Relaxed structures: F-43m GaN(110) on P63mc BeO(11-20)

3 cells of GaN(110) on 2 of BeO(11-20), with [001] along [0001]; the film is strained by −2.4% and −2.9% in the plane and +1.7% along its normal. The learned potential PET-MAD placed the film on the substrate, for up to three pairs of terminations. DFT then relaxed up to 6 Å on each side of the interface, with the rest of the substrate held and the rest of the film rigid, and the same atoms of each slab alone.

The strained slab of F-43m GaN(110) alone (36 Ga and 36 N atoms), relaxed in r2SCAN+rVV10:
72
Lattice="4.3662 0 0 0 9.3139 0 0 0 32" pbc="T T F"
N 0.274 1.617 7.065
N 0.274 4.722 7.065
N 0.274 7.826 7.065
Ga 1.208 0.065 7.3
Ga 1.208 3.169 7.3
Ga 1.208 6.274 7.3
N 2.484 0.065 8.731
Ga 3.59 1.617 8.691
N 2.484 3.17 8.731
Ga 3.59 4.722 8.691
N 2.484 6.274 8.731
Ga 3.59 7.827 8.691
N 0.287 1.618 10.341
N 0.287 4.722 10.341
N 0.287 7.827 10.341
Ga 1.409 0.065 10.36
Ga 1.409 3.17 10.36
Ga 1.409 6.275 10.36
N 2.477 0.066 11.962
Ga 3.599 1.618 11.956
N 2.477 3.171 11.962
Ga 3.598 4.723 11.956
N 2.477 6.275 11.962
Ga 3.599 7.827 11.956
Ga 1.413 0.066 13.572
N 0.293 1.619 13.572
Ga 1.413 3.171 13.572
N 0.293 4.723 13.572
Ga 1.413 6.276 13.572
N 0.293 7.828 13.572
N 2.476 0.067 15.189
Ga 3.596 1.619 15.19
N 2.476 3.171 15.189
Ga 3.596 4.723 15.19
N 2.476 6.276 15.189
Ga 3.596 7.828 15.19
Ga 1.413 0.066 16.807
N 0.293 1.619 16.806
Ga 1.413 3.171 16.807
N 0.293 4.723 16.806
Ga 1.413 6.276 16.807
N 0.293 7.828 16.806
N 2.476 0.067 18.424
Ga 3.596 1.619 18.424
N 2.476 3.171 18.424
Ga 3.596 4.723 18.424
N 2.476 6.276 18.424
Ga 3.596 7.828 18.424
Ga 1.413 0.066 20.041
N 0.293 1.619 20.041
Ga 1.413 3.171 20.041
N 0.293 4.723 20.041
Ga 1.413 6.276 20.041
N 0.293 7.828 20.041
Ga 3.587 1.619 21.635
Ga 3.587 4.723 21.635
Ga 3.587 7.828 21.635
N 2.467 0.066 21.659
N 2.467 3.171 21.659
N 2.467 6.275 21.659
Ga 1.403 0.065 23.308
N 0.298 1.617 23.263
Ga 1.403 3.17 23.308
N 0.298 4.722 23.263
Ga 1.403 6.274 23.308
N 0.298 7.827 23.263
Ga 3.39 1.617 24.687
Ga 3.39 4.721 24.687
Ga 3.39 7.826 24.687
N 2.46 0.065 24.929
N 2.46 3.169 24.929
N 2.46 6.274 24.929
